Relaxed structures from a DFT study of one Co atom on free-standing monolayer 1H-NbS2 with two S vacancies, one in each face and as close as they can be

They can include metastable forms and reference structures, such as a clean host or a free molecule. Learned potentials proposed many of the starting structures, and made any amorphous part.

A slab (CoNb16S30, net moment 2 μB), relaxed in rev-vdW-DF2:
47
Lattice="13.3287 0 0 -6.6643 11.543 0 0 0 17" pbc="T T F"
S -4.776 8.593 6.745
S 4.775 8.592 6.748
S 6.661 5.714 6.93
S -3.307 5.731 7.013
S 3.302 5.728 7.01
S -1.613 8.616 7.04
S 1.611 8.619 7.039
S -0.003 11.539 7.024
S 3.225 0.025 7.072
S 10.091 0.026 7.068
S 1.618 2.802 7.141
S 11.708 2.799 7.134
S 4.961 2.857 7.07
S 8.359 2.863 7.073
S 0.003 5.714 7.077
Nb 6.665 9.276 7.954
Nb 5.028 6.709 8.486
Nb 8.293 6.711 8.486
Nb -3.283 9.609 8.541
Nb 3.289 9.614 8.543
Nb 5.036 0.937 8.612
Nb 8.287 0.933 8.61
Nb 3.34 3.89 8.633
Nb 6.658 3.898 8.59
Nb 9.994 3.883 8.631
Nb -1.674 6.679 8.626
Nb 1.678 6.695 8.625
Nb 0.002 9.618 8.621
Nb 11.634 0.955 8.742
Nb -0.007 3.864 8.698
Nb 1.692 0.956 8.75
Co 6.66 10.959 9.534
S 5.118 8.81 9.937
S 8.206 8.811 9.935
S 8.324 2.875 10.146
S 6.662 5.822 10.108
S 6.663 0.005 10.197
S 4.998 2.868 10.151
S 0.002 5.787 10.232
S 3.4 5.83 10.16
S 9.922 5.831 10.157
S -1.69 8.659 10.161
S 1.686 8.66 10.163
S -3.327 11.507 10.199
S 3.322 11.511 10.195
S 1.682 2.847 10.255
S 11.645 2.84 10.254

A slab (CoNb16S30, net moment 2 μB), relaxed in rev-vdW-DF2:
47
Lattice="13.3287 0 0 -6.6643 11.543 0 0 0 17" pbc="T T F"
S -1.601 3.106 6.745
S 3.176 11.378 6.745
S 8.29 2.91 6.935
S -3.349 5.813 7.007
S 0.002 5.831 7.037
S 3.334 5.771 7.021
S 1.616 8.627 7.037
S -0.044 11.538 7.008
S 1.647 2.781 7.073
S 4.966 2.867 7.068
S 6.665 5.808 7.067
S -5.039 8.733 7.14
S -1.704 8.68 7.08
S 5.08 8.727 7.072
S -3.418 11.541 7.141
Nb 11.371 1.131 7.956
Nb 8.339 0.997 8.485
Nb 9.971 3.824 8.484
Nb 0.022 3.885 8.545
Nb 3.312 9.582 8.544
Nb 5.053 0.943 8.632
Nb 6.706 3.824 8.588
Nb 3.338 3.896 8.61
Nb -1.699 6.737 8.623
Nb 1.673 6.73 8.619
Nb 4.96 6.705 8.61
Nb 8.375 6.697 8.631
Nb -0.018 9.646 8.623
Nb 1.682 0.984 8.748
Nb -3.308 9.606 8.699
Nb 6.654 9.595 8.746
Co 12.834 0.284 9.531
S 10.201 0.025 9.94
S 11.743 2.699 9.94
S 8.381 2.857 10.1
S 6.758 0.027 10.161
S 1.652 2.906 10.196
S 4.994 2.894 10.151
S 0 5.748 10.162
S 10.02 5.678 10.161
S 3.342 5.767 10.198
S 6.656 5.771 10.15
S -1.639 8.642 10.227
S 1.688 8.67 10.162
S 4.975 8.66 10.195
S 3.316 0.032 10.255
S 8.294 8.656 10.254

A slab (CoNb16S30, net moment 2 μB), relaxed in rev-vdW-DF2:
47
Lattice="13.3287 0 0 -6.6643 11.543 0 0 0 17" pbc="T T F"
S -1.653 2.891 6.888
S 1.625 2.862 6.925
S 4.971 2.875 6.932
S 8.306 2.883 6.929
S 6.645 5.776 6.934
S -5.011 8.686 6.934
S 4.984 8.679 6.928
S -3.376 11.512 6.931
S 3.319 11.502 6.889
S -0.011 5.761 6.954
S 3.301 5.771 6.953
S 9.99 5.778 6.959
S 1.655 8.646 6.953
S -1.688 8.653 6.97
S -0.024 11.519 6.959
Nb 11.519 1.027 8.413
Nb 1.754 1.012 8.489
Nb 5.002 0.976 8.501
Nb 8.313 0.975 8.487
Nb -0.016 3.846 8.517
Nb 6.633 3.846 8.502
Nb 9.962 3.83 8.487
Nb 3.339 3.853 8.502
Nb -1.645 6.728 8.536
Nb 1.624 6.741 8.536
Nb 4.98 6.699 8.503
Nb 8.306 6.699 8.503
Nb 6.649 9.494 8.495
Nb -3.337 9.603 8.535
Nb 0.002 9.577 8.535
Nb 3.309 9.607 8.518
Co 13.274 0.017 9.623
S 3.285 0.005 10.087
S 6.654 -0.001 10.061
S 10.027 0.004 10.056
S 1.642 2.848 10.08
S 11.66 2.831 10.056
S 4.976 2.877 10.071
S 8.313 2.879 10.055
S -0.012 5.74 10.111
S 3.317 5.761 10.075
S 6.646 5.769 10.07
S 9.977 5.754 10.061
S -1.693 8.656 10.107
S 1.672 8.656 10.112
S 5.002 8.67 10.082
S 8.288 8.67 10.09

A slab (Nb16S30), relaxed in rev-vdW-DF2:
46
Lattice="13.3287 0 0 -6.6643 11.543 0 0 0 17" pbc="T T F"
S 3.23 0.024 6.949
S 10.034 0.027 6.943
S 1.625 2.807 6.948
S 11.638 2.807 6.943
S 8.315 2.872 6.949
S -0.028 5.756 6.943
S 3.304 5.764 6.911
S 9.964 5.766 6.906
S -1.703 8.656 6.945
S 1.646 8.655 6.941
S 5.027 8.698 6.947
S 8.239 8.699 6.949
S -0.032 11.541 6.906
S 4.952 2.87 6.951
S 6.635 5.786 6.951
Nb 1.611 0.937 8.5
Nb 5.015 0.938 8.501
Nb 8.262 0.938 8.498
Nb 11.655 0.944 8.496
Nb -0.035 3.817 8.498
Nb 6.644 3.838 8.5
Nb 3.314 3.88 8.499
Nb 9.963 3.886 8.499
Nb -1.713 6.709 8.5
Nb 1.661 6.715 8.499
Nb 4.94 6.699 8.499
Nb 8.341 6.695 8.501
Nb -3.373 9.619 8.501
Nb -0.021 9.638 8.499
Nb 3.321 9.63 8.497
Nb 6.639 9.645 8.499
S 4.951 2.871 10.05
S 8.316 2.871 10.049
S 6.634 5.787 10.05
S 5.025 8.698 10.05
S 3.23 0.024 10.052
S 10.036 0.027 10.052
S 1.625 2.808 10.05
S 11.639 2.804 10.052
S -0.027 5.755 10.055
S 3.304 5.765 10.088
S 9.965 5.765 10.094
S -1.701 8.656 10.055
S 1.647 8.655 10.056
S 8.238 8.699 10.052
S -0.03 11.541 10.093
